Relaxed point defects in FeMn3Al4 (I4/mmm)

Each is one defect in a periodic cell, named by the atoms that it adds and removes. Nearby atoms may have rearranged, and its site needn't be the most stable one. Unless it was free, the lattice is the bulk crystal's, which may come from another functional.

One Mn vacancy (Al32Fe8Mn23, net moment 2.1 μB), relaxed in r2SCAN:
63
Lattice="-5.4995 -5.4995 -7.2125 5.4995 -5.4995 -7.2125 0 -21.9981 -14.4251" pbc="T T T"
Mn 0 -30.21 -25.244
Al -1.382 -26.128 -23.432
Al 1.382 -26.128 -23.432
Mn 0 -24.728 -21.667
Al -1.369 -26.116 -19.844
Al 1.369 -26.116 -19.844
Al -1.372 -23.37 -19.847
Al 1.372 -23.37 -19.847
Fe -2.748 -24.747 -18.031
Mn 0 -24.745 -18.031
Fe 2.748 -24.747 -18.031
Mn -2.747 -21.998 -18.031
Mn 0 -21.998 -18.031
Mn 2.747 -21.998 -18.031
Mn 0 -19.251 -18.031
Fe -2.748 -19.25 -18.031
Fe 2.748 -19.25 -18.031
Al -1.372 -20.627 -16.215
Al 1.372 -20.627 -16.215
Al -1.369 -17.88 -16.219
Al 1.369 -17.88 -16.219
Al -1.369 -15.117 -16.219
Al 1.369 -15.117 -16.219
Mn -2.769 -16.499 -14.454
Mn 2.769 -16.499 -14.454
Mn 0 -19.268 -14.396
Mn -2.75 -19.248 -14.425
Mn 2.75 -19.248 -14.425
Fe 0 -16.499 -14.425
Mn 0 -13.729 -14.396
Fe 0 -10.999 -14.398
Al -1.382 -17.868 -12.631
Al 1.382 -17.868 -12.631
Al -4.128 -15.127 -12.635
Al -1.382 -15.129 -12.631
Al 1.382 -15.129 -12.631
Al 4.128 -15.127 -12.635
Al -1.367 -12.366 -12.581
Al 1.367 -12.366 -12.581
Al -1.367 -9.632 -12.581
Al 1.367 -9.632 -12.581
Mn 0 -16.499 -10.819
Mn 0 -13.786 -10.819
Mn -2.787 -10.999 -10.819
Mn 2.787 -10.999 -10.819
Al -1.367 -12.366 -9.057
Al 1.367 -12.366 -9.057
Al -1.367 -9.632 -9.057
Al 1.367 -9.632 -9.057
Al -4.128 -6.871 -9.003
Al -1.382 -6.869 -9.006
Al 1.382 -6.869 -9.006
Al 4.128 -6.871 -9.003
Fe 0 -10.999 -7.239
Mn 0 -8.269 -7.242
Mn -2.75 -8.249 -7.213
Mn 2.75 -8.249 -7.213
Mn -2.769 -5.5 -7.183
Fe 0 -5.5 -7.213
Mn 2.769 -5.5 -7.183
Al -1.369 -6.881 -5.419
Al 1.369 -6.881 -5.419
Mn 0 -5.5 -3.606

One Fe vacancy (Al32Fe7Mn24, net moment 3.8 μB), relaxed in r2SCAN:
63
Lattice="-5.4995 -5.4995 -7.2125 5.4995 -5.4995 -7.2125 0 -21.9981 -14.4251" pbc="T T T"
Mn 0 -30.261 -25.264
Mn 0 -24.748 -21.638
Al -4.123 -26.121 -19.884
Al 4.123 -26.121 -19.884
Al -1.368 -26.114 -19.832
Al 1.368 -26.114 -19.832
Al -4.116 -23.366 -19.832
Al -1.372 -23.371 -19.832
Al 1.372 -23.371 -19.832
Al 4.116 -23.366 -19.832
Al -1.372 -20.626 -19.832
Al 1.372 -20.626 -19.832
Mn -2.736 -21.998 -18.012
Mn 0 -21.998 -18.005
Mn 2.736 -21.998 -18.012
Mn 0 -19.262 -18.012
Al -4.131 -20.614 -16.231
Al -1.377 -20.621 -16.178
Al 1.377 -20.621 -16.178
Al 4.131 -20.614 -16.231
Al -1.384 -17.867 -16.231
Al 1.384 -17.867 -16.231
Mn -2.753 -19.245 -14.425
Mn 0 -19.176 -14.425
Mn 2.753 -19.245 -14.425
Mn -2.75 -16.499 -14.425
Fe 0 -16.499 -14.425
Mn 2.75 -16.499 -14.425
Mn 0 -13.821 -14.425
Al -1.377 -12.376 -12.672
Al 1.377 -12.376 -12.672
Al -1.384 -15.13 -12.619
Al 1.384 -15.13 -12.619
Al -4.131 -12.383 -12.619
Al 4.131 -12.383 -12.619
Mn 0 -16.499 -10.819
Fe -2.75 -13.749 -10.819
Mn 0 -13.735 -10.838
Fe 2.75 -13.749 -10.819
Mn -2.736 -10.999 -10.838
Mn 0 -10.999 -10.846
Mn 2.736 -10.999 -10.838
Al -1.372 -12.371 -9.019
Al 1.372 -12.371 -9.019
Al -4.116 -9.631 -9.018
Al -1.372 -9.627 -9.019
Al 1.372 -9.627 -9.019
Al 4.116 -9.631 -9.018
Al -4.123 -6.877 -8.966
Al -1.368 -6.884 -9.018
Al 1.368 -6.884 -9.018
Al 4.123 -6.877 -8.966
Fe 0 -10.999 -7.213
Mn -2.747 -8.252 -7.213
Mn 2.747 -8.252 -7.213
Mn 0 -8.249 -7.213
Mn -2.678 -5.5 -7.213
Fe 0 -5.5 -7.213
Mn 2.678 -5.5 -7.213
Mn 0 -5.5 -3.606
Fe -2.75 -2.75 -3.606
Mn 0 -2.736 -3.587
Fe 2.75 -2.75 -3.606

One Al vacancy (Al31Fe8Mn24), relaxed in r2SCAN:
63
Lattice="-5.4995 -5.4995 -7.2125 5.4995 -5.4995 -7.2125 0 -21.9981 -14.4251" pbc="T T T"
Mn 0.013 -30.249 -25.263
Mn -0.006 -27.498 -25.239
Al 1.369 -28.873 -23.444
Al -1.383 -26.122 -23.432
Fe -0.003 -27.498 -21.642
Mn 2.741 -27.497 -21.643
Mn -2.753 -24.751 -21.612
Mn -0.006 -24.745 -21.638
Fe 0 -21.998 -21.637
Al 4.127 -26.121 -19.845
Al -4.126 -23.374 -19.824
Al -1.374 -23.372 -19.823
Al 1.376 -23.373 -19.831
Al -1.374 -20.622 -19.831
Fe -2.737 -24.735 -18.034
Mn -2.751 -21.989 -18.025
Mn 0.001 -21.997 -18.021
Mn 2.748 -21.996 -18.031
Fe -2.749 -19.245 -18.027
Mn 0.002 -19.25 -18.031
Mn 0 -16.504 -18.026
Al -4.13 -20.617 -16.228
Al -1.374 -20.618 -16.224
Al 1.371 -20.627 -16.204
Al -1.375 -17.874 -16.228
Al 1.376 -17.881 -16.219
Mn 0.003 -19.261 -14.406
Mn -2.749 -19.243 -14.43
Mn -2.752 -16.497 -14.426
Fe -0.001 -16.502 -14.43
Mn 2.752 -16.504 -14.425
Mn 0.001 -13.758 -14.431
Fe -0.012 -11.011 -14.421
Al -1.374 -17.874 -12.622
Al -4.125 -15.124 -12.622
Al -1.375 -15.125 -12.625
Al 1.375 -15.124 -12.622
Al -1.376 -12.375 -12.633
Al 1.376 -12.372 -12.632
Fe -2.75 -13.749 -10.82
Mn -0.003 -13.743 -10.819
Mn -2.744 -11.002 -10.819
Mn 0.003 -10.996 -10.845
Mn 2.748 -10.986 -10.838
Fe -2.746 -8.248 -10.815
Al -1.375 -12.374 -9.016
Al 1.374 -12.367 -9.024
Al -4.119 -9.63 -9.016
Al -1.368 -9.625 -9.024
Al 1.379 -9.62 -9.04
Al 4.124 -9.63 -9.019
Al -4.119 -6.874 -9.012
Al -1.375 -6.874 -9.015
Mn 0.002 -8.251 -7.213
Mn 2.748 -8.251 -7.223
Mn -2.744 -8.249 -7.217
Mn -2.762 -5.497 -7.193
Al -1.375 -6.874 -5.41
Al 1.373 -6.875 -5.413
Al -1.376 -4.126 -5.399
Al 1.375 -4.125 -5.409
Mn 0.009 -2.751 -3.6
Al -1.375 -1.375 -1.803
